Relaxed structures from a DFT study of Si on Ga's site at the threading screw (c-type) dislocation in GaN (P63mc)

They can include metastable forms and reference structures, such as a clean host or a free molecule. Learned potentials proposed many of the starting structures, and made any amorphous part.

The defect in the dipole's cell (Ga335N336Si, charge +1), relaxed in r2SCAN:
672
Lattice="17.5781 -19.2567 2.5678 20.6375 19.2567 -2.5087 0 0 10.3674" pbc="T T T"
N 15.376 13.302 -1.407
N 16.966 10.534 -1.348
N 23.315 10.558 -1.304
N 24.894 13.327 -1.294
N 20.14 10.549 -1.248
N 18.544 13.312 -1.2
N 21.72 13.322 -1.167
N 20.11 16.085 -0.959
N 23.287 16.093 -0.997
Ga 13.75 8.695 -0.925
Ga 26.521 8.727 -0.88
Ga 15.345 11.45 -0.813
Ga 15.345 5.947 -0.664
Ga 24.93 5.976 -0.667
Ga 16.942 8.7 -0.691
Ga 23.331 8.723 -0.665
Ga 24.924 11.476 -0.732
Ga 20.136 8.714 -0.601
Ga 18.536 11.456 -0.628
Ga 21.731 11.468 -0.602
Ga 16.932 14.206 -0.588
Ga 18.542 5.961 -0.512
Ga 21.736 5.974 -0.51
Ga 20.126 14.211 -0.47
Ga 23.319 14.222 -0.515
N 4.244 3.239 -0.255
Ga 16.954 3.211 -0.33
Ga 20.146 3.223 -0.277
Ga 23.333 3.238 -0.338
Ga 18.514 16.957 -0.257
Ga 21.701 16.964 -0.233
Ga 12.196 0.461 0.016
Ga 15.384 0.467 -0.011
Ga 18.569 0.47 0.003
Ga 21.742 0.481 0.016
Ga 24.894 0.509 -0.003
N 32.817 3.257 0.033
N 7.492 3.228 0.053
N 9.26 0.387 0.23
Ga 2.629 2.286 0.228
Ga 5.825 2.285 0.348
Ga 23.38 -2.267 0.382
Ga 34.451 2.252 0.397
N 28.255 -3.163 0.475
Ga 13.824 -2.281 0.48
N 9.052 5.948 0.495
N 31.231 5.978 0.509
Ga 26.556 -2.249 0.618
N 29.541 3.271 0.699
N 10.62 8.701 0.687
N 29.654 8.737 0.75
Ga 24.976 -5.025 0.779
N 8.944 -3.144 0.774
N 10.738 3.211 0.801
N 7.428 -5.925 0.92
Ga 12.242 -5.019 0.909
Ga 10.631 -2.241 0.935
Ga 9.049 2.383 0.866
Ga 31.283 2.703 0.947
Ga 7.394 5.029 0.867
Ga 32.912 5.104 0.888
N 28.038 5.993 0.945
N 12.222 5.942 0.965
N 13.793 8.695 1.03
Ga 10.649 -7.765 1.147
Ga 26.568 -7.788 1.073
N 31.375 -3.161 1.127
Ga 8.986 7.775 1.143
N 26.478 8.741 1.075
N 15.39 11.439 1.141
Ga 28.151 -5.004 1.179
N 24.896 11.499 1.223
N 5.809 -3.164 1.311
N 15.373 5.918 1.292
N 24.904 5.953 1.289
N 16.965 8.685 1.263
N 23.314 8.719 1.289
N 18.553 11.461 1.326
Ga 29.739 -7.795 1.436
Ga 9.061 -4.981 1.363
N 13.801 3.135 1.433
N 26.501 3.172 1.359
Ga 10.583 5.021 1.384
Ga 29.672 5.108 1.359
N 18.553 5.931 1.443
N 21.732 5.945 1.444
N 20.14 8.704 1.352
N 21.725 11.479 1.352
N 16.976 14.221 1.365
N 23.306 14.253 1.44
Ga 7.476 -7.768 1.502
N 34.513 -3.167 1.5
Ga 29.744 -2.202 1.528
Ga 12.164 7.782 1.529
N 20.137 14.236 1.483
N 16.974 3.164 1.627
N 23.336 3.181 1.619
Ga 28.103 7.83 1.562
Ga 13.757 10.531 1.636
Ga 31.326 -5.038 1.667
N 7.158 -0.371 1.658
N 28.277 0.363 1.676
N 20.156 3.177 1.678
Ga 26.518 10.576 1.721
N 18.548 16.995 1.695
N 21.711 17.002 1.721
Ga 5.873 -5.029 1.782
N 1.012 -0.408 1.846
N 4.157 -0.39 1.8
N 32.838 -0.35 1.822
Ga 26.52 5.056 1.835
Ga 15.347 7.779 1.832
Ga 15.37 13.251 1.826
Ga 7.394 -2.252 1.885
N 36.049 -0.406 1.905
N 15.414 0.394 1.945
Ga 28.11 2.284 1.875
Ga 13.752 5.025 1.862
Ga 24.927 7.812 1.855
Ga 16.951 10.523 1.882
Ga 23.332 10.56 1.926
Ga 24.926 13.322 1.934
N 29.577 -0.264 2.029
N 12.249 0.288 1.971
N 18.59 0.417 1.959
N 21.777 0.424 1.973
N 24.982 0.413 1.96
Ga 12.23 2.218 2.049
Ga 18.544 7.788 1.992
Ga 21.737 7.803 2.001
Ga 20.14 10.543 1.981
Ga 18.545 13.281 2.028
Ga 32.899 -2.286 2.124
Ga 16.95 5.039 2.093
Ga 23.334 5.058 2.089
Ga 21.733 13.301 2.062
N 18.601 -16.025 2.249
Ga 4.246 -2.279 2.182
N 2.615 2.351 2.183
Ga 20.144 5.049 2.162
Ga 23.321 16.058 2.23
N 15.38 -16.035 2.315
N 17.017 -2.336 2.276
N 20.209 -2.326 2.26
N 23.413 -2.324 2.341
Ga 8.802 0.343 2.304
Ga 15.38 2.287 2.313
Ga 24.935 2.313 2.292
N 5.802 2.379 2.297
Ga 20.129 16.039 2.268
N 13.836 -2.361 2.431
Ga 18.563 2.299 2.395
Ga 21.75 2.307 2.397
N 34.433 2.354 2.355
N 17.002 -13.29 2.507
N 20.211 -13.286 2.508
N 18.615 -5.07 2.483
N 21.812 -5.064 2.531
N 18.61 -10.549 2.606
N 17.014 -7.809 2.63
N 20.214 -7.807 2.614
N 15.419 -5.079 2.584
N 26.645 -2.343 2.594
Ga 2.596 0.461 2.583
Ga 5.713 0.474 2.579
N 13.811 -13.266 2.665
N 23.424 -13.291 2.686
N 15.411 -10.543 2.689
N 21.816 -10.548 2.68
N 25.009 -5.053 2.734
Ga 13.844 -0.459 2.749
Ga 17.004 -0.453 2.697
Ga 20.181 -0.446 2.702
Ga 23.367 -0.435 2.731
Ga 34.47 0.445 2.667
Ga 37.649 0.451 2.659
Ga 31.35 0.577 2.653
Ga 17.011 -16.978 2.801
N 13.814 -7.812 2.799
N 23.414 -7.803 2.75
Ga 26.57 -0.435 2.751
N 8.963 2.269 2.822
N 31.238 2.484 2.801
N 7.422 5.059 2.82
N 32.859 5.096 2.839
N 25.017 -10.553 2.91
N 12.203 -10.531 2.922
N 12.231 -5.089 2.861
N 10.677 -2.421 2.895
N 26.602 -7.802 3.029
Ga 18.614 -3.2 2.976
Ga 21.799 -3.192 3.012
Ga 4.202 3.211 2.971
Ga 15.427 -14.227 3.137
Ga 18.61 -14.223 3.06
Ga 21.794 -14.222 3.143
N 10.609 -7.768 3.104
N 28.199 -5.066 3.136
Ga 15.443 -3.208 3.065
Ga 10.715 -0.534 3.103
N 9.032 7.765 3.101
Ga 17.021 -11.469 3.241
Ga 20.204 -11.467 3.238
Ga 17.028 -5.957 3.203
Ga 20.207 -5.952 3.18
Ga 24.993 -3.174 3.185
Ga 15.435 -8.709 3.346
Ga 18.615 -8.711 3.256
Ga 21.797 -8.709 3.319
Ga 23.387 -5.947 3.306
N 9.008 -4.989 3.324
Ga 7.377 3.178 3.266
Ga 32.933 3.235 3.313
N 10.628 4.969 3.346
N 29.627 5.059 3.312
Ga 23.385 -11.471 3.397
Ga 13.842 -11.442 3.401
N 29.785 -7.801 3.392
Ga 13.853 -5.968 3.385
Ga 12.301 -3.237 3.363
Ga 24.974 -8.716 3.531
N 7.431 -7.751 3.46
N 29.921 -2.483 3.471
N 12.205 7.75 3.487
N 28.066 7.806 3.518
Ga 12.241 -8.693 3.578
Ga 26.554 -5.959 3.597
N 31.415 -5.088 3.617
N 13.79 10.526 3.592
Ga 10.652 -11.441 3.702
Ga 10.654 -5.927 3.728
N 5.842 -4.979 3.74
Ga 28.183 -3.241 3.691
Ga 8.98 5.922 3.72
Ga 31.293 5.964 3.735
N 26.486 10.568 3.676
N 7.426 -2.171 3.844
N 27.968 2.244 3.827
N 13.797 4.984 3.819
N 26.468 5.038 3.792
N 15.378 7.762 3.787
N 24.898 7.8 3.81
N 16.966 10.533 3.836
N 15.376 13.298 3.779
Ga 9.062 -8.683 3.91
Ga 28.15 -8.719 3.86
Ga 29.602 3.249 3.946
N 18.554 7.777 3.945
Ga 10.573 8.694 3.915
N 20.141 10.548 3.935
N 23.314 10.56 3.88
N 24.893 13.33 3.89
Ga 29.748 -5.975 4.02
Ga 9.078 -3.162 3.978
N 12.242 2.176 3.993
Ga 10.565 3.136 3.994
N 16.969 5.01 4.047
N 23.309 5.037 4.043
N 21.728 7.792 3.954
Ga 29.701 8.731 3.978
N 18.549 13.305 3.981
N 21.721 13.321 4.016
Ga 7.476 -5.925 4.147
N 32.988 -2.269 4.069
N 4.252 -2.232 4.138
Ga 29.736 -0.696 4.097
N 20.142 5.025 4.115
N 24.876 2.281 4.244
Ga 12.154 5.928 4.192
Ga 28.096 5.992 4.189
N 20.115 16.08 4.224
N 23.289 16.093 4.187
N 15.384 2.246 4.267
N 18.56 2.264 4.349
Ga 13.75 8.693 4.258
Ga 26.516 8.737 4.307
Ga 31.394 -3.31 4.373
N 21.73 2.274 4.351
Ga 15.345 11.446 4.372
Ga 5.894 -3.174 4.536
N 2.641 0.501 4.536
N 5.846 0.535 4.511
Ga 15.344 5.946 4.519
Ga 24.919 5.986 4.518
Ga 16.941 8.699 4.493
Ga 23.328 8.726 4.519
Ga 24.922 11.48 4.453
N 31.315 0.405 4.632
N 34.503 0.489 4.618
N 37.671 0.492 4.613
Ga 26.501 3.249 4.589
Ga 20.136 8.714 4.583
Ga 18.537 11.452 4.556
Ga 21.731 11.468 4.582
Ga 16.939 14.194 4.594
Ga 34.53 -3.238 4.72
N 13.776 -0.508 4.706
N 16.977 -0.491 4.652
N 20.159 -0.483 4.655
N 23.314 -0.48 4.683
N 26.4 -0.481 4.71
Ga 13.743 3.198 4.655
Ga 18.541 5.961 4.672
Ga 21.732 5.976 4.674
Ga 20.127 14.208 4.714
Ga 23.319 14.222 4.669
N 17 -16.916 4.757
Ga 23.321 3.243 4.847
N 18.599 -3.226 4.931
Ga 7.504 -0.402 4.897
Ga 28.011 0.49 4.933
N 4.247 3.24 4.929
Ga 16.952 3.212 4.854
Ga 20.142 3.224 4.907
Ga 18.519 16.948 4.926
N 18.604 -14.175 5.014
N 15.392 -3.231 5.022
N 21.803 -3.224 4.969
Ga 32.912 -0.515 5.033
Ga 4.256 -0.449 5.034
Ga 21.703 16.963 4.95
N 15.405 -14.179 5.091
N 21.801 -14.168 5.096
N 20.212 -5.964 5.134
N 25.011 -3.221 5.145
Ga 1.057 -0.463 5.074
Ga 36.089 -0.478 5.131
N 10.462 -0.405 5.083
N 17.007 -11.441 5.195
N 20.209 -11.439 5.191
N 18.61 -8.703 5.209
N 17.006 -5.965 5.157
Ga 12.196 0.462 5.2
Ga 15.383 0.467 5.173
Ga 18.566 0.47 5.187
Ga 21.734 0.482 5.199
Ga 24.874 0.512 5.178
N 7.494 3.229 5.237
N 32.836 3.221 5.247
N 15.406 -8.699 5.299
N 21.815 -8.706 5.273
N 13.795 -5.96 5.341
N 23.417 -5.966 5.263
N 12.165 -3.204 5.326
N 23.411 -11.451 5.351
N 13.808 -11.432 5.354
N 9.261 0.388 5.414
Ga 2.635 2.287 5.411
Ga 15.425 -16.058 5.537
Ga 18.603 -16.051 5.477
N 12.199 -8.696 5.534
N 25.015 -8.721 5.488
Ga 17.006 -2.283 5.505
Ga 20.191 -2.279 5.488
Ga 5.828 2.285 5.532
N 26.614 -5.964 5.556
Ga 23.374 -2.267 5.565
Ga 34.483 2.25 5.587
Ga 17.019 -13.299 5.736
Ga 20.197 -13.296 5.738
N 10.609 -11.455 5.658
N 10.589 -5.931 5.688
Ga 18.611 -5.033 5.713
N 28.23 -3.187 5.654
Ga 13.823 -2.281 5.663
N 9.053 5.948 5.679
N 31.237 5.963 5.69
Ga 18.611 -10.542 5.837
N 28.197 -8.73 5.818
Ga 20.205 -7.788 5.845
Ga 15.426 -5.035 5.814
Ga 21.795 -5.031 5.76
Ga 26.546 -2.246 5.793
Ga 31.274 2.246 5.847
Ga 13.852 -13.28 5.905
Ga 23.378 -13.304 5.913
Ga 15.432 -10.536 5.922
Ga 21.794 -10.544 5.91
N 9.019 -8.694 5.866
Ga 17.022 -7.786 5.862
N 29.6 3.199 5.882
N 10.62 8.701 5.871
N 29.659 8.73 5.934
Ga 13.835 -7.784 6.03
Ga 23.389 -7.79 5.979
N 29.788 -5.958 5.978
Ga 24.973 -5.025 5.962
N 8.944 -3.143 5.957
N 10.739 3.212 5.985
Ga 24.979 -10.558 6.138
N 7.428 -5.923 6.104
Ga 12.242 -5.018 6.093
Ga 10.632 -2.241 6.119
Ga 9.05 2.384 6.051
Ga 7.395 5.029 6.051
Ga 32.886 5.035 6.068
N 12.222 5.942 6.148
N 28.075 5.959 6.143
Ga 12.242 -10.532 6.152
N 13.793 8.696 6.214
Ga 10.65 -7.762 6.331
Ga 26.564 -7.793 6.256
N 31.368 -3.168 6.314
Ga 8.986 7.775 6.327
N 26.489 8.729 6.262
N 15.386 11.444 6.326
Ga 28.139 -5.024 6.358
N 16.964 8.687 6.447
N 24.899 11.495 6.408
Ga 9.061 -4.98 6.547
N 5.81 -3.163 6.495
N 26.509 3.16 6.548
Ga 29.721 5.023 6.536
N 15.373 5.918 6.476
N 24.912 5.948 6.474
N 20.141 8.702 6.536
N 23.318 8.717 6.474
N 18.555 11.457 6.509
N 21.726 11.478 6.536
N 16.979 14.207 6.547
Ga 29.738 -7.799 6.619
N 13.801 3.135 6.617
Ga 10.583 5.021 6.568
N 18.554 5.931 6.627
N 21.734 5.944 6.629
N 23.306 14.253 6.624
Ga 7.475 -7.764 6.687
N 34.527 -3.188 6.674
Ga 29.698 -2.266 6.655
Ga 12.164 7.782 6.713
Ga 28.117 7.806 6.745
N 20.135 14.235 6.668
Ga 31.322 -5.049 6.85
N 7.16 -0.37 6.842
N 16.973 3.164 6.811
N 23.337 3.18 6.804
Ga 13.755 10.531 6.82
N 28.207 0.342 6.911
N 20.156 3.178 6.863
Ga 26.522 10.568 6.904
N 18.54 16.992 6.881
N 21.707 17.003 6.905
Ga 5.873 -5.028 6.966
N 1.022 -0.41 7.03
N 4.161 -0.39 6.984
N 32.937 -0.411 6.986
Ga 13.752 5.025 7.046
Ga 26.533 5.048 7.017
Ga 15.347 7.779 7.016
Ga 24.932 7.807 7.039
Ga 15.362 13.258 7.007
Ga 7.394 -2.251 7.069
N 36.075 -0.416 7.092
N 15.413 0.394 7.129
N 18.588 0.418 7.143
N 24.965 0.411 7.141
Ga 28.134 2.284 7.063
Ga 16.949 10.525 7.066
Ga 23.334 10.558 7.11
Ga 24.927 13.319 7.118
N 12.249 0.288 7.155
N 21.772 0.424 7.156
Ga 12.23 2.217 7.233
Ga 18.544 7.789 7.176
Ga 21.739 7.802 7.185
Ga 20.142 10.541 7.166
Ga 18.546 13.275 7.213
Ga 21.733 13.3 7.246
Ga 32.92 -2.321 7.307
N 29.482 -0.337 7.274
Ga 16.95 5.04 7.277
Ga 20.145 5.05 7.346
Ga 23.338 5.057 7.274
N 18.61 -16.023 7.432
Ga 4.247 -2.279 7.366
N 20.207 -2.326 7.444
N 2.619 2.351 7.368
Ga 23.318 16.058 7.414
N 15.4 -16.029 7.495
N 17.015 -2.337 7.46
N 23.407 -2.324 7.525
Ga 8.803 0.343 7.488
Ga 15.38 2.287 7.497
Ga 24.936 2.311 7.477
N 34.456 2.332 7.546
N 5.804 2.38 7.481
Ga 20.125 16.041 7.452
N 13.835 -2.362 7.615
Ga 18.563 2.299 7.579
Ga 21.75 2.308 7.582
N 17.003 -13.289 7.691
N 20.212 -13.285 7.692
N 18.613 -5.071 7.667
N 21.811 -5.065 7.714
N 18.609 -10.548 7.79
N 17.012 -7.811 7.815
N 20.213 -7.808 7.798
N 15.418 -5.08 7.768
N 26.63 -2.347 7.772
Ga 37.66 0.449 7.844
Ga 2.6 0.461 7.768
Ga 5.715 0.474 7.763
Ga 31.443 0.473 7.779
N 13.798 -13.285 7.858
N 23.425 -13.291 7.87
N 15.406 -10.549 7.875
N 21.816 -10.548 7.864
N 23.413 -7.804 7.934
N 25.006 -5.056 7.918
Ga 13.844 -0.459 7.933
Ga 17.003 -0.453 7.881
Ga 20.178 -0.446 7.886
Ga 23.358 -0.436 7.917
Ga 26.536 -0.44 7.941
Ga 34.501 0.427 7.861
N 31.266 2.347 7.869
Ga 17.023 -16.977 7.984
N 13.813 -7.814 7.983
N 12.231 -5.09 8.045
N 8.965 2.27 8.007
N 7.423 5.06 8.004
N 32.855 5.069 8.022
N 25.017 -10.553 8.094
N 12.202 -10.536 8.107
N 10.677 -2.422 8.079
Ga 18.611 -14.221 8.244
N 26.601 -7.803 8.212
Ga 15.442 -3.209 8.249
Ga 18.613 -3.201 8.16
Ga 21.795 -3.193 8.196
Ga 4.204 3.212 8.155
Ga 15.427 -14.226 8.32
Ga 21.795 -14.222 8.327
N 10.609 -7.77 8.288
N 28.195 -5.066 8.318
Ga 10.715 -0.535 8.287
N 9.033 7.766 8.284
Ga 17.02 -11.469 8.425
Ga 20.204 -11.466 8.422
Ga 18.615 -8.712 8.44
Ga 17.027 -5.959 8.387
Ga 20.206 -5.953 8.364
Ga 24.982 -3.178 8.369
Ga 7.378 3.179 8.45
Ga 32.885 3.187 8.416
Ga 15.433 -8.714 8.53
Ga 21.796 -8.71 8.503
Ga 23.385 -5.949 8.49
N 9.008 -4.991 8.508
Ga 12.3 -3.238 8.547
N 10.628 4.97 8.53
N 29.655 4.998 8.496
Ga 13.834 -11.459 8.584
Ga 23.385 -11.47 8.581
N 7.433 -7.755 8.644
N 29.784 -7.8 8.576
Ga 13.853 -5.97 8.569
Ga 24.973 -8.717 8.716
N 29.874 -2.453 8.652
N 12.206 7.751 8.67
N 28.075 7.786 8.7
Ga 12.24 -8.698 8.762
Ga 26.549 -5.962 8.783
N 31.398 -5.073 8.8
N 13.791 10.527 8.776
Ga 10.654 -11.46 8.884
Ga 10.654 -5.929 8.912
N 5.842 -4.98 8.924
Ga 28.139 -3.251 8.883
Ga 8.98 5.923 8.904
Ga 31.295 5.946 8.911
N 26.489 10.561 8.859
Ga 28.149 -8.72 9.045
N 7.425 -2.171 9.027
N 28.013 2.211 9.022
N 13.798 4.984 9.003
N 26.478 5.018 8.972
N 15.378 7.762 8.971
N 24.903 7.792 8.993
Ga 9.064 -8.69 9.093
Si 29.726 -0.773 9.056
Ga 29.681 3.163 9.1
N 18.555 7.778 9.129
N 21.729 7.791 9.138
Ga 10.573 8.695 9.099
Ga 29.743 -5.976 9.208
Ga 9.077 -3.162 9.162
N 33.001 -2.32 9.248
N 12.243 2.176 9.177
Ga 10.566 3.136 9.178
N 16.97 5.01 9.231
N 23.314 5.033 9.227
Ga 29.703 8.723 9.16
Ga 7.476 -5.927 9.331
N 4.25 -2.232 9.322
N 20.145 5.025 9.299
N 24.893 2.275 9.427
Ga 12.155 5.929 9.376
Ga 28.112 5.963 9.355
N 15.385 2.246 9.451
N 18.563 2.264 9.533
N 21.737 2.273 9.535
Ga 31.382 -3.297 9.564
N 31.156 -0.013 9.59
Ga 5.892 -3.174 9.72
N 2.632 0.5 9.721
N 5.841 0.535 9.696
N 16.979 -0.49 9.836
N 20.164 -0.482 9.84
N 34.425 0.472 9.817
N 37.645 0.488 9.799
Ga 13.744 3.198 9.839
Ga 26.532 3.227 9.768
N 17.007 -16.919 9.942
Ga 34.532 -3.257 9.909
N 13.776 -0.508 9.889
N 23.327 -0.479 9.87
N 26.422 -0.487 9.9
N 18.601 -3.226 10.115
Ga 7.502 -0.403 10.081
Ga 28.078 0.428 10.083
N 18.605 -14.175 10.198
N 15.393 -3.231 10.205
N 21.806 -3.223 10.153
Ga 32.834 -0.562 10.216
Ga 4.25 -0.449 10.217
N 15.408 -14.184 10.276
N 21.802 -14.167 10.28
N 17.006 -5.965 10.341
N 20.213 -5.964 10.318
N 25.017 -3.222 10.33
Ga 1.043 -0.462 10.258
Ga 36.054 -0.48 10.315
N 10.462 -0.405 10.267
N 17.007 -11.443 10.379
N 20.209 -11.438 10.375
N 18.61 -8.703 10.393
N 23.42 -5.965 10.447
N 13.806 -11.441 10.538
N 23.412 -11.449 10.535
N 15.405 -8.702 10.483
N 21.815 -8.705 10.457
N 13.795 -5.961 10.525
N 12.165 -3.205 10.51
Ga 15.428 -16.062 10.724
Ga 18.606 -16.051 10.661
N 12.199 -8.701 10.718
N 25.017 -8.718 10.672
N 26.622 -5.956 10.742
Ga 17.007 -2.283 10.689
Ga 20.194 -2.279 10.672
N 10.61 -11.468 10.842
Ga 17.019 -13.3 10.92
Ga 20.198 -13.296 10.921
N 10.589 -5.934 10.872
Ga 18.611 -5.034 10.897
Ga 21.797 -5.031 10.944
Ga 18.611 -10.543 11.02
N 9.02 -8.701 11.049
N 28.199 -8.728 11.002
Ga 17.021 -7.788 11.045
Ga 20.205 -7.788 11.028
Ga 15.426 -5.035 10.998
Ga 13.844 -13.296 11.074
Ga 23.379 -13.303 11.096
Ga 15.429 -10.541 11.103
Ga 21.795 -10.544 11.093
Ga 13.834 -7.786 11.213
Ga 23.39 -7.79 11.163
N 29.791 -5.954 11.164
Ga 24.98 -10.556 11.322
Ga 12.241 -10.539 11.333
